Relaxed structures from a DFT study of Cu on Si's site at the C core of the basal 90° Shockley partial in SiC (P63mc)

They can include metastable forms and reference structures, such as a clean host or a free molecule. Learned potentials proposed many of the starting structures, and made any amorphous part.

The defect in the dipole's cell (C448CuSi447, charge -1), relaxed in r2SCAN:
896
Lattice="19.5527 -20.1928 -1.5565 17.7566 20.1928 1.5522 0 0 12.3107" pbc="T T T"
Si 8.931 -2.344 -0.17
C 8.881 -5.505 -0.061
C 17.582 -17.964 -0.017
Si 19.377 -17.343 -0.014
C 19.459 -15.449 -0.013
Si 15.942 -14.793 -0.012
Si 21.251 -14.828 -0.015
C 15.971 -12.902 -0.012
C 21.286 -12.923 -0.015
Si 14.206 -12.271 -0.012
Si 19.515 -12.289 -0.013
Si 24.857 -12.314 -0.021
C 14.203 -10.398 -0.012
C 19.52 -10.395 -0.011
C 24.866 -10.399 -0.014
Si 12.427 -9.784 -0.014
Si 17.742 -9.763 -0.011
Si 23.085 -9.758 -0.012
Si 28.433 -9.759 -0.015
C 12.406 -7.91 -0.019
C 17.717 -7.87 -0.01
C 23.074 -7.845 -0.009
C 28.441 -7.828 -0.008
Si 8.878 -7.351 -0.034
Si 14.164 -7.274 -0.012
Si 19.487 -7.24 -0.009
Si 24.856 -7.199 -0.008
Si 30.233 -7.203 -0.016
C 14.119 -5.397 -0.009
C 19.431 -5.349 -0.007
C 24.826 -5.285 -0.002
C 30.258 -5.285 -0.021
Si 10.627 -4.868 -0.016
Si 5.401 -4.829 -0.018
Si 15.864 -4.742 -0.005
Si 21.196 -4.706 -0.008
Si 32.079 -4.687 -0.012
Si 26.616 -4.617 0.031
C 5.476 -2.96 -0.012
C 10.622 -3.034 0
C 15.76 -2.851 0.002
C 21.081 -2.81 -0.01
C 32.161 -2.781 -0.018
Si 3.79 -2.246 0.005
Si 13.969 -2.243 0.005
Si 19.259 -2.196 -0.004
Si 24.638 -2.116 0.013
Si 30.373 -2.106 -0.029
C 13.764 -0.357 0.029
C 19.052 -0.311 -0.001
C 36.012 -0.303 -0.009
C 26.561 -2.682 0.092
C 4.065 -0.357 0.061
Si 5.987 0.21 0.086
Si 11.961 0.251 0.081
Si 27.169 0.538 0.371
Si 9.41 0.229 1.251
C 8.058 -3.035 1.373
Si 25.078 0.534 1.405
C 8.983 2.111 1.444
C 20.237 -17.981 1.528
C 22.126 -15.469 1.525
C 16.809 -15.431 1.526
Si 23.93 -14.86 1.516
Si 18.59 -14.809 1.525
C 13.327 -12.88 1.528
C 18.625 -12.912 1.526
C 23.957 -12.943 1.519
Si 16.858 -12.279 1.526
Si 22.183 -12.299 1.524
C 11.548 -10.408 1.526
C 16.859 -10.395 1.527
C 22.191 -10.396 1.527
C 27.54 -10.405 1.523
Si 9.771 -9.805 1.524
Si 15.082 -9.772 1.527
Si 20.409 -9.763 1.528
Si 25.76 -9.756 1.525
C 9.761 -7.942 1.512
C 15.058 -7.888 1.526
C 20.389 -7.861 1.53
C 25.76 -7.831 1.53
Si 11.523 -7.316 1.525
Si 16.819 -7.252 1.529
Si 22.165 -7.226 1.53
Si 27.547 -7.187 1.535
C 6.251 -5.47 1.517
C 11.5 -5.455 1.529
C 16.766 -5.367 1.532
C 22.115 -5.33 1.532
C 27.554 -5.266 1.547
Si 8.021 -4.878 1.459
Si 13.231 -4.777 1.531
Si 18.52 -4.724 1.533
Si 23.888 -4.676 1.534
Si 29.382 -4.654 1.533
C 2.882 -2.877 1.537
C 13.156 -2.888 1.546
C 18.405 -2.831 1.535
C 23.772 -2.781 1.537
C 29.452 -2.756 1.533
Si 6.362 -2.368 1.523
Si 11.382 -2.293 1.533
Si 16.6 -2.213 1.542
Si 21.933 -2.175 1.534
Si 33.116 -2.171 1.525
C 1.347 -0.319 1.545
C 21.69 -0.293 1.532
C 33.36 -0.279 1.499
Si 19.889 0.328 1.542
Si 35.163 0.337 1.521
Si 29.926 0.396 1.524
C 3.367 2.188 1.542
C 19.726 2.221 1.544
Si 5.209 2.779 1.525
Si 10.762 2.769 1.526
Si 21.469 2.864 1.541
Si 31.86 2.896 1.543
C 5.261 4.688 1.529
C 10.698 4.673 1.537
C 16.073 4.716 1.546
C 21.398 4.748 1.546
C 31.923 4.782 1.542
Si 7.069 5.304 1.505
Si 12.476 5.324 1.542
Si 17.841 5.356 1.545
Si 28.428 5.459 1.548
C 7.081 7.232 1.528
C 12.449 7.236 1.542
C 17.801 7.251 1.545
C 23.119 7.28 1.547
C 28.427 7.323 1.543
Si 10.657 7.86 1.54
Si 16.015 7.873 1.545
Si 21.342 7.885 1.545
Si 26.651 7.916 1.548
C 10.659 9.779 1.543
C 16.007 9.767 1.545
C 21.328 9.761 1.542
C 26.643 9.776 1.539
Si 14.23 10.407 1.545
Si 19.556 10.394 1.543
Si 24.866 10.381 1.54
C 24.863 12.246 1.534
C 14.25 12.313 1.547
C 19.568 12.282 1.543
Si 16.039 12.931 1.546
Si 21.343 12.892 1.541
C 16.093 14.825 1.548
C 21.381 14.768 1.541
Si 17.89 15.449 1.547
Si 16.256 17.995 1.549
Si 27.659 -2.092 1.608
C 11.167 -0.406 1.623
C 16.386 -0.328 1.559
Si 3.164 0.296 1.554
Si 14.561 0.291 1.585
C 14.389 2.185 1.557
C 30.084 2.29 1.558
C 24.912 2.386 1.552
Si 16.156 2.825 1.55
Si 26.664 2.992 1.603
C 26.667 4.847 1.574
Si 23.148 5.402 1.552
C 18.001 17.344 1.551
C 28.155 -0.238 1.737
C 6.749 -0.533 1.75
C 8.271 -0.529 2.483
Si 8.797 -2.355 2.91
Si 8.879 -7.339 3.046
C 8.873 -5.481 3.022
Si 24.679 -2.12 3.045
C 24.408 -0.237 3.002
C 30.819 -0.246 3.014
Si 7.952 2.725 2.975
C 7.959 4.649 3.031
C 17.579 -17.963 3.063
Si 19.375 -17.343 3.066
C 19.457 -15.449 3.065
Si 15.953 -14.78 3.066
Si 21.249 -14.827 3.064
C 15.978 -12.895 3.066
C 21.285 -12.923 3.063
Si 14.209 -12.274 3.068
Si 19.514 -12.289 3.065
Si 24.858 -12.316 3.058
C 14.206 -10.401 3.067
C 19.52 -10.396 3.067
C 24.867 -10.4 3.064
Si 12.43 -9.79 3.064
Si 17.741 -9.765 3.067
Si 23.085 -9.758 3.066
Si 28.433 -9.759 3.066
C 12.413 -7.921 3.06
C 17.716 -7.872 3.069
C 23.074 -7.845 3.069
C 28.441 -7.828 3.075
Si 14.168 -7.277 3.064
Si 19.485 -7.241 3.069
Si 24.857 -7.2 3.069
Si 30.233 -7.203 3.076
C 14.126 -5.401 3.066
C 19.429 -5.351 3.072
C 24.829 -5.288 3.07
C 30.26 -5.286 3.084
Si 5.404 -4.824 3.062
Si 10.609 -4.824 3.051
Si 15.866 -4.742 3.072
Si 21.194 -4.708 3.071
Si 32.086 -4.694 3.074
Si 26.619 -4.62 3.076
C 5.486 -2.949 3.07
C 10.566 -2.932 3.062
C 15.764 -2.85 3.081
C 21.075 -2.815 3.072
C 32.18 -2.799 3.077
C 26.569 -2.687 3.079
Si 3.779 -2.252 3.075
Si 13.972 -2.241 3.089
Si 19.256 -2.198 3.076
Si 30.411 -2.109 3.069
C 3.971 -0.355 3.102
C 13.708 -0.359 3.148
C 19.042 -0.314 3.075
C 35.999 -0.301 3.071
Si 5.769 0.235 3.131
Si 0.506 0.32 3.086
Si 17.241 0.313 3.089
Si 22.551 0.359 3.05
Si 32.564 0.363 3.05
C 6.077 2.127 3.062
C 11.674 2.13 3.098
C 17.073 2.206 3.086
C 22.355 2.246 3.083
C 32.713 2.257 3.075
C 27.528 2.378 3.149
Si 2.499 2.825 3.084
Si 13.457 2.789 3.097
Si 18.826 2.843 3.082
Si 24.071 2.929 3.102
Si 34.49 2.872 3.074
Si 29.279 3.001 3.093
C 13.383 4.688 3.085
C 18.744 4.73 3.083
C 24.032 4.799 3.101
C 29.302 4.852 3.083
Si 9.763 5.284 3.068
Si 15.16 5.339 3.085
Si 20.502 5.373 3.084
Si 25.784 5.444 3.107
Si 31.072 5.439 3.081
C 9.761 7.215 3.077
C 15.125 7.243 3.084
C 20.464 7.26 3.083
C 25.771 7.31 3.091
Si 7.98 7.864 3.071
Si 13.335 7.865 3.084
Si 18.684 7.878 3.083
Si 23.994 7.902 3.086
Si 29.311 7.922 3.082
C 13.333 9.772 3.084
C 18.672 9.764 3.082
C 23.983 9.766 3.08
Si 11.553 10.423 3.083
Si 16.898 10.4 3.083
Si 22.21 10.387 3.081
C 11.567 12.348 3.086
C 16.916 12.298 3.084
C 22.213 12.264 3.079
Si 18.697 12.917 3.083
Si 23.988 12.862 3.074
Si 13.365 12.954 3.084
C 18.749 14.805 3.085
C 13.409 14.854 3.085
Si 20.535 15.424 3.081
Si 15.22 15.469 3.085
C 15.325 17.367 3.086
Si 18.91 17.978 3.09
Si 11.834 0.229 3.203
Si 27.876 0.565 3.444
Si 8.329 0.214 4.29
C 8.049 -3.008 4.499
Si 29.971 0.542 4.472
C 8.796 2.086 4.507
C 20.236 -17.98 4.605
C 22.125 -15.468 4.602
C 16.807 -15.433 4.605
Si 23.929 -14.858 4.599
Si 18.589 -14.81 4.605
C 13.324 -12.887 4.607
C 18.625 -12.913 4.605
C 23.957 -12.942 4.598
Si 16.859 -12.279 4.606
Si 22.183 -12.299 4.602
C 11.549 -10.408 4.604
C 16.859 -10.395 4.607
C 22.191 -10.396 4.605
C 27.539 -10.407 4.601
Si 9.772 -9.807 4.599
Si 15.083 -9.77 4.606
Si 20.409 -9.762 4.606
Si 25.761 -9.755 4.604
C 9.763 -7.945 4.585
C 15.058 -7.887 4.606
C 20.39 -7.859 4.608
C 25.759 -7.829 4.608
Si 11.523 -7.316 4.591
Si 16.819 -7.253 4.608
Si 22.167 -7.223 4.608
Si 27.542 -7.178 4.614
C 6.253 -5.471 4.593
C 11.5 -5.453 4.585
C 16.765 -5.368 4.611
C 22.121 -5.325 4.609
C 27.532 -5.242 4.626
Si 8.014 -4.867 4.558
Si 13.24 -4.791 4.606
Si 18.52 -4.724 4.612
Si 23.9 -4.669 4.608
Si 29.336 -4.603 4.609
C 2.879 -2.871 4.613
C 13.175 -2.913 4.617
C 18.405 -2.832 4.616
C 23.806 -2.766 4.6
C 29.335 -2.628 4.605
Si 11.406 -2.357 4.629
Si 6.366 -2.304 4.603
Si 16.603 -2.214 4.621
Si 21.945 -2.173 4.604
Si 33.127 -2.172 4.607
C 1.353 -0.319 4.633
C 16.404 -0.328 4.63
C 21.69 -0.293 4.581
C 33.361 -0.28 4.605
Si 14.594 0.292 4.65
Si 19.888 0.328 4.604
Si 35.162 0.338 4.614
Si 25.118 0.387 4.6
C 3.372 2.185 4.628
C 14.403 2.185 4.63
C 19.722 2.22 4.619
C 24.959 2.285 4.633
C 30.143 2.392 4.621
Si 10.684 2.687 4.606
Si 5.211 2.776 4.623
Si 16.163 2.827 4.625
Si 21.463 2.864 4.619
Si 31.894 2.938 4.617
C 10.659 4.625 4.615
C 5.261 4.685 4.613
C 16.076 4.717 4.623
C 21.395 4.749 4.622
C 26.664 4.833 4.649
C 31.943 4.811 4.618
Si 7.069 5.295 4.59
Si 12.454 5.299 4.62
Si 17.842 5.357 4.622
Si 23.142 5.415 4.628
Si 28.428 5.449 4.631
C 7.083 7.225 4.606
C 12.438 7.221 4.62
C 17.801 7.252 4.622
C 23.115 7.288 4.625
C 28.427 7.317 4.623
Si 10.654 7.857 4.617
Si 16.015 7.872 4.622
Si 21.34 7.888 4.622
Si 26.652 7.914 4.627
C 10.658 9.778 4.62
C 16.007 9.767 4.622
C 21.326 9.763 4.62
C 26.644 9.773 4.616
Si 14.23 10.408 4.622
Si 19.556 10.395 4.621
Si 24.868 10.381 4.617
C 24.865 12.248 4.612
C 14.249 12.315 4.623
C 19.568 12.283 4.621
Si 16.039 12.932 4.623
Si 21.344 12.894 4.619
C 16.091 14.826 4.624
C 21.383 14.772 4.619
Si 17.888 15.451 4.623
C 17.998 17.348 4.627
Si 16.251 17.996 4.626
Si 27.378 -2.063 4.674
C 6.582 -0.409 4.676
Si 3.174 0.293 4.656
Si 26.67 2.973 4.676
C 11.032 -0.527 4.834
C 26.893 -0.232 4.798
C 9.493 -0.547 5.488
Si 8.961 -2.373 5.974
C 17.583 -17.964 6.14
Si 19.378 -17.344 6.145
C 19.459 -15.45 6.144
Si 15.942 -14.793 6.143
Si 21.251 -14.828 6.143
C 15.971 -12.903 6.144
C 21.286 -12.923 6.142
Si 14.207 -12.271 6.144
Si 19.515 -12.289 6.143
Si 24.858 -12.315 6.137
C 14.203 -10.398 6.144
C 19.52 -10.395 6.144
C 24.866 -10.399 6.142
Si 12.427 -9.785 6.143
Si 17.742 -9.763 6.145
Si 23.085 -9.758 6.144
Si 28.433 -9.76 6.141
C 12.407 -7.911 6.139
C 17.717 -7.87 6.147
C 23.074 -7.845 6.147
C 28.441 -7.828 6.147
Si 8.879 -7.351 6.121
Si 14.165 -7.276 6.145
Si 19.486 -7.24 6.147
Si 24.856 -7.199 6.148
Si 30.233 -7.203 6.139
C 8.884 -5.505 6.093
C 19.431 -5.349 6.15
C 30.258 -5.285 6.134
Si 10.635 -4.878 6.138
Si 5.399 -4.824 6.127
Si 21.196 -4.706 6.148
Si 32.079 -4.687 6.143
C 10.642 -3.048 6.149
C 5.469 -2.948 6.118
C 21.081 -2.81 6.146
C 32.161 -2.781 6.138
Si 30.374 -2.105 6.126
C 24.232 -0.261 6.104
C 36.01 -0.303 6.147
C 30.642 -0.214 6.079
Si 22.487 0.35 6.131
Si 32.498 0.373 6.123
C 11.695 2.128 6.148
Si 7.957 2.723 6.095
C 7.961 4.648 6.127
Si 7.979 7.862 6.15
C 14.122 -5.4 6.15
C 24.826 -5.285 6.153
Si 15.866 -4.743 6.152
Si 26.616 -4.617 6.187
C 15.764 -2.853 6.16
C 26.561 -2.682 6.247
Si 3.778 -2.245 6.156
Si 13.976 -2.247 6.165
Si 19.259 -2.197 6.153
Si 24.638 -2.116 6.168
C 4.034 -0.353 6.209
C 13.776 -0.36 6.191
C 19.053 -0.312 6.156
Si 11.977 0.235 6.237
Si 0.502 0.321 6.164
Si 17.237 0.313 6.172
C 6.101 2.132 6.178
C 17.071 2.206 6.166
C 22.347 2.245 6.153
C 32.701 2.259 6.154
C 27.516 2.354 6.227
Si 2.497 2.828 6.166
Si 13.466 2.798 6.158
Si 18.826 2.841 6.161
Si 24.066 2.933 6.156
Si 29.27 2.948 6.175
Si 34.486 2.868 6.156
C 13.386 4.694 6.159
C 18.744 4.729 6.161
C 24.03 4.801 6.16
C 29.295 4.821 6.168
Si 9.762 5.284 6.15
Si 15.162 5.341 6.159
Si 20.502 5.371 6.162
Si 25.784 5.442 6.181
Si 31.066 5.427 6.159
C 9.762 7.215 6.154
C 15.126 7.243 6.159
C 20.464 7.26 6.161
C 25.77 7.308 6.167
Si 13.336 7.863 6.158
Si 18.684 7.878 6.161
Si 23.994 7.901 6.163
Si 29.311 7.923 6.16
C 13.335 9.77 6.159
C 18.671 9.764 6.16
C 23.983 9.766 6.157
Si 11.555 10.418 6.16
Si 16.898 10.4 6.16
Si 22.21 10.387 6.158
C 11.573 12.336 6.163
C 16.916 12.298 6.161
C 22.214 12.264 6.156
Si 18.697 12.917 6.16
Si 23.989 12.861 6.151
Si 13.368 12.951 6.164
C 18.748 14.806 6.161
C 13.415 14.851 6.167
Si 20.534 15.426 6.159
Si 15.223 15.468 6.164
C 15.331 17.366 6.167
Si 18.907 17.979 6.169
Si 5.902 0.229 6.257
Si 27.169 0.538 6.526
Si 9.376 0.219 7.325
C 8.051 -3.032 7.513
Si 8.021 -4.876 7.613
Si 25.078 0.534 7.56
C 8.985 2.108 7.557
C 20.238 -17.982 7.686
C 22.127 -15.47 7.683
C 16.809 -15.431 7.681
Si 23.933 -14.862 7.678
Si 18.589 -14.809 7.681
C 13.327 -12.88 7.683
C 18.624 -12.912 7.681
C 23.958 -12.944 7.677
Si 16.858 -12.279 7.682
Si 22.184 -12.3 7.68
C 11.548 -10.408 7.682
C 16.859 -10.395 7.682
C 22.191 -10.396 7.682
C 27.54 -10.406 7.679
Si 9.771 -9.805 7.679
Si 15.082 -9.771 7.683
Si 20.409 -9.763 7.684
Si 25.761 -9.756 7.681
C 9.761 -7.942 7.667
C 15.058 -7.888 7.683
C 20.389 -7.862 7.686
C 25.76 -7.831 7.685
Si 11.522 -7.316 7.683
Si 16.819 -7.252 7.686
Si 22.165 -7.226 7.686
Si 27.547 -7.187 7.69
C 6.25 -5.469 7.664
C 11.498 -5.455 7.689
C 16.765 -5.367 7.69
C 22.115 -5.33 7.688
C 27.554 -5.266 7.702
Si 13.229 -4.777 7.688
Si 18.52 -4.724 7.689
Si 23.888 -4.676 7.69
Si 29.382 -4.654 7.688
C 2.88 -2.878 7.691
C 13.15 -2.887 7.702
C 18.404 -2.831 7.693
C 23.772 -2.781 7.692
C 29.452 -2.756 7.688
Si 6.341 -2.381 7.659
Si 11.373 -2.296 7.688
Si 16.598 -2.212 7.702
Si 21.934 -2.175 7.69
Si 33.116 -2.171 7.681
C 1.343 -0.32 7.702
C 16.384 -0.327 7.719
C 21.69 -0.293 7.688
C 33.36 -0.279 7.655
Si 3.159 0.294 7.722
Si 14.557 0.291 7.747
Si 19.89 0.329 7.699
Si 35.164 0.337 7.678
Si 29.926 0.396 7.679
C 3.364 2.187 7.705
C 14.387 2.184 7.709
C 19.726 2.221 7.7
C 30.085 2.29 7.713
C 24.912 2.386 7.708
Si 5.206 2.779 7.709
Si 10.756 2.765 7.677
Si 16.155 2.824 7.704
Si 21.469 2.864 7.697
Si 31.861 2.896 7.698
C 5.259 4.688 7.692
C 10.696 4.669 7.69
C 16.072 4.716 7.699
C 21.398 4.748 7.701
C 26.667 4.847 7.729
C 31.923 4.782 7.698
Si 7.069 5.297 7.675
Si 12.473 5.322 7.699
Si 17.84 5.356 7.699
Si 23.148 5.402 7.707
Si 28.428 5.459 7.703
C 7.081 7.229 7.684
C 12.448 7.234 7.698
C 17.8 7.251 7.699
C 23.119 7.28 7.703
C 28.427 7.323 7.698
Si 10.656 7.857 7.696
Si 16.015 7.872 7.699
Si 21.342 7.885 7.7
Si 26.652 7.916 7.704
C 10.659 9.778 7.698
C 16.007 9.767 7.699
C 21.328 9.761 7.697
C 26.644 9.775 7.694
Si 14.23 10.407 7.699
Si 19.557 10.394 7.698
Si 24.867 10.38 7.695
C 24.864 12.245 7.688
C 14.25 12.313 7.701
C 19.568 12.283 7.698
Si 16.039 12.931 7.701
Si 21.343 12.893 7.696
C 16.092 14.825 7.703
C 21.38 14.771 7.694
Si 17.889 15.449 7.702
C 17.999 17.345 7.707
Si 16.254 17.995 7.705
Si 27.659 -2.091 7.763
C 6.682 -0.549 7.836
C 11.124 -0.409 7.755
Si 26.664 2.992 7.758
C 28.155 -0.238 7.893
C 8.153 -0.515 8.463
Si 8.759 -2.302 9.06
C 17.578 -17.963 9.219
Si 19.374 -17.343 9.222
C 19.456 -15.448 9.22
Si 15.952 -14.78 9.221
Si 21.249 -14.827 9.219
C 15.977 -12.895 9.222
C 21.284 -12.922 9.219
Si 14.209 -12.273 9.223
Si 19.514 -12.289 9.221
Si 24.862 -12.318 9.213
C 14.205 -10.4 9.223
C 19.52 -10.395 9.222
C 24.868 -10.4 9.219
Si 12.429 -9.788 9.221
Si 17.741 -9.765 9.223
Si 23.086 -9.759 9.221
Si 28.433 -9.758 9.22
C 12.412 -7.92 9.217
C 17.716 -7.872 9.224
C 23.075 -7.846 9.224
C 28.441 -7.827 9.23
Si 8.877 -7.337 9.2
Si 14.166 -7.275 9.221
Si 19.486 -7.241 9.225
Si 24.857 -7.2 9.224
Si 30.233 -7.203 9.231
C 8.869 -5.481 9.175
C 14.122 -5.397 9.224
C 19.43 -5.351 9.228
C 24.829 -5.288 9.225
C 30.26 -5.286 9.239
Si 5.4 -4.834 9.213
Si 10.598 -4.811 9.206
Si 15.863 -4.74 9.229
Si 21.194 -4.708 9.227
Si 32.086 -4.694 9.229
Si 26.619 -4.62 9.231
C 5.48 -2.973 9.212
C 10.54 -2.913 9.212
C 15.755 -2.847 9.238
C 21.075 -2.815 9.228
C 32.18 -2.8 9.233
C 26.569 -2.687 9.234
Si 3.783 -2.252 9.23
Si 13.958 -2.236 9.247
Si 19.256 -2.198 9.232
Si 24.679 -2.12 9.201
Si 30.411 -2.109 9.225
C 19.042 -0.314 9.231
C 36.001 -0.302 9.228
C 24.409 -0.237 9.157
C 30.819 -0.247 9.17
Si 0.509 0.319 9.246
Si 17.24 0.314 9.245
Si 22.552 0.359 9.206
Si 32.564 0.362 9.206
C 6.101 2.105 9.225
C 11.675 2.14 9.247
C 17.072 2.207 9.241
C 22.355 2.246 9.238
C 32.712 2.257 9.231
Si 8.003 2.656 9.161
Si 2.502 2.822 9.247
Si 13.456 2.79 9.248
Si 18.825 2.844 9.237
Si 34.489 2.872 9.23
Si 29.279 3.001 9.248
C 7.969 4.632 9.184
C 13.387 4.692 9.239
C 18.744 4.731 9.238
C 29.302 4.853 9.238
Si 9.765 5.282 9.228
Si 15.161 5.34 9.239
Si 20.502 5.373 9.239
Si 31.072 5.439 9.237
C 9.763 7.217 9.232
C 15.127 7.244 9.238
C 20.464 7.261 9.238
C 25.771 7.31 9.246
Si 7.982 7.861 9.227
Si 13.338 7.869 9.238
Si 18.684 7.878 9.237
Si 23.994 7.902 9.241
Si 29.311 7.922 9.238
C 13.334 9.775 9.238
C 18.671 9.763 9.237
C 23.982 9.766 9.235
Si 11.554 10.423 9.237
Si 16.898 10.4 9.238
Si 22.21 10.387 9.236
C 11.567 12.348 9.24
C 16.916 12.298 9.239
C 22.213 12.264 9.234
Si 18.697 12.916 9.238
Si 23.987 12.862 9.226
Si 13.365 12.954 9.239
C 18.748 14.805 9.239
C 13.409 14.854 9.24
Si 20.535 15.423 9.237
Si 15.22 15.469 9.241
C 15.325 17.367 9.242
Si 18.909 17.978 9.246
C 3.98 -0.359 9.257
C 13.677 -0.356 9.302
Si 5.818 0.202 9.297
C 27.528 2.378 9.304
Si 24.071 2.929 9.257
C 24.032 4.8 9.257
Si 25.784 5.444 9.263
Si 11.777 0.243 9.354
Si 27.876 0.565 9.599
Cu 8.405 0.201 10.362
Si 29.97 0.542 10.628
Si 23.932 -14.86 10.747
C 9.761 -7.944 10.74
Si 11.52 -7.31 10.746
C 11.492 -5.444 10.739
Si 8.017 -4.862 10.712
C 8.049 -3.006 10.656
C 21.691 -0.293 10.737
C 8.928 2.173 10.68
Si 7.082 5.281 10.742
C 20.237 -17.98 10.758
C 22.126 -15.468 10.755
C 16.807 -15.433 10.76
Si 18.588 -14.81 10.76
C 13.323 -12.887 10.762
C 18.624 -12.912 10.76
C 23.958 -12.943 10.751
Si 16.858 -12.279 10.761
Si 22.183 -12.3 10.756
C 11.549 -10.408 10.759
C 16.858 -10.395 10.762
C 22.191 -10.396 10.76
C 27.54 -10.406 10.756
Si 9.771 -9.805 10.754
Si 15.082 -9.769 10.761
Si 20.41 -9.762 10.761
Si 25.761 -9.755 10.758
C 15.057 -7.886 10.761
C 20.391 -7.86 10.763
C 25.759 -7.829 10.764
Si 16.819 -7.252 10.763
Si 22.168 -7.223 10.763
Si 27.543 -7.177 10.769
C 6.252 -5.47 10.75
C 16.764 -5.367 10.766
C 22.122 -5.325 10.765
C 27.532 -5.242 10.781
Si 13.23 -4.782 10.761
Si 18.519 -4.724 10.767
Si 23.9 -4.669 10.763
Si 29.337 -4.603 10.764
C 2.887 -2.874 10.772
C 13.151 -2.9 10.773
C 18.403 -2.831 10.77
C 23.806 -2.766 10.755
C 29.335 -2.628 10.76
Si 6.347 -2.342 10.759
Si 11.37 -2.337 10.788
Si 16.599 -2.212 10.775
Si 21.945 -2.173 10.759
Si 33.127 -2.172 10.763
Si 27.378 -2.063 10.829
C 6.565 -0.52 10.822
C 1.363 -0.32 10.792
C 16.396 -0.326 10.782
C 33.361 -0.28 10.761
Si 3.196 0.288 10.812
Si 14.58 0.294 10.799
Si 19.888 0.328 10.759
Si 35.162 0.338 10.77
Si 25.118 0.387 10.756
C 3.382 2.181 10.786
C 14.401 2.189 10.784
C 19.721 2.221 10.774
C 24.959 2.285 10.789
C 30.142 2.392 10.776
Si 10.707 2.736 10.762
Si 5.233 2.759 10.775
Si 16.161 2.828 10.78
Si 21.462 2.864 10.774
Si 31.894 2.939 10.772
Si 26.67 2.973 10.831
C 5.27 4.675 10.769
C 10.692 4.665 10.772
C 16.077 4.718 10.778
C 21.395 4.75 10.777
C 26.664 4.833 10.805
C 31.942 4.811 10.773
Si 12.468 5.319 10.775
Si 17.843 5.357 10.777
Si 23.142 5.415 10.783
Si 28.427 5.449 10.787
C 7.086 7.22 10.761
C 12.448 7.236 10.775
C 17.802 7.252 10.777
C 23.115 7.288 10.78
C 28.427 7.317 10.779
Si 10.658 7.86 10.771
Si 16.017 7.873 10.776
Si 21.34 7.888 10.777
Si 26.652 7.915 10.782
C 10.66 9.78 10.775
C 16.008 9.768 10.777
C 21.326 9.763 10.775
C 26.643 9.774 10.772
Si 14.23 10.409 10.777
Si 19.555 10.394 10.776
Si 24.867 10.383 10.772
C 24.864 12.25 10.766
C 14.25 12.316 10.778
C 19.566 12.282 10.776
Si 16.039 12.932 10.778
Si 21.342 12.891 10.774
C 16.092 14.826 10.779
C 21.379 14.766 10.773
Si 17.89 15.45 10.78
C 18 17.347 10.785
Si 16.253 17.995 10.783
C 10.953 -0.507 11.018
C 26.893 -0.232 10.954
C 9.444 -0.498 11.81
C 30.641 -0.214 12.234
Si 8.013 2.702 12.228
C 24.232 -0.261 12.26
Si 0.505 0.32 12.317
Si 17.235 0.314 12.323
Si 22.487 0.35 12.286
Si 32.498 0.373 12.279
C 6.138 2.116 12.322
C 11.704 2.145 12.309
C 17.07 2.207 12.321
C 22.346 2.245 12.309
C 32.7 2.259 12.309
Si 2.499 2.826 12.315
Si 13.47 2.804 12.317
Si 18.825 2.841 12.317
Si 24.066 2.933 12.311
Si 29.27 2.948 12.331
Si 34.485 2.869 12.311
C 7.975 4.648 12.287
C 13.393 4.701 12.316
C 18.744 4.729 12.317
C 24.029 4.801 12.315
C 29.295 4.821 12.324
Si 9.772 5.292 12.301
Si 15.166 5.344 12.316
Si 20.502 5.372 12.317
Si 25.784 5.442 12.337
Si 31.065 5.427 12.315
C 9.765 7.222 12.311
C 15.129 7.246 12.316
C 20.464 7.26 12.317
C 25.77 7.309 12.323
Si 7.981 7.863 12.302
Si 13.34 7.869 12.314
Si 18.684 7.877 12.316
Si 23.994 7.901 12.318
Si 29.311 7.923 12.315
C 13.336 9.774 12.316
C 18.671 9.763 12.316
C 23.983 9.766 12.312
Si 11.556 10.419 12.315
Si 16.898 10.4 12.316
Si 22.21 10.387 12.313
C 11.573 12.337 12.319
C 16.916 12.298 12.317
C 22.214 12.264 12.312
Si 18.697 12.917 12.316
Si 23.989 12.862 12.307
Si 13.368 12.952 12.32
C 18.749 14.805 12.317
C 13.415 14.851 12.322
Si 20.537 15.424 12.315
Si 15.223 15.468 12.32
C 15.332 17.365 12.322
Si 18.914 17.978 12.326
C 27.516 2.354 12.383
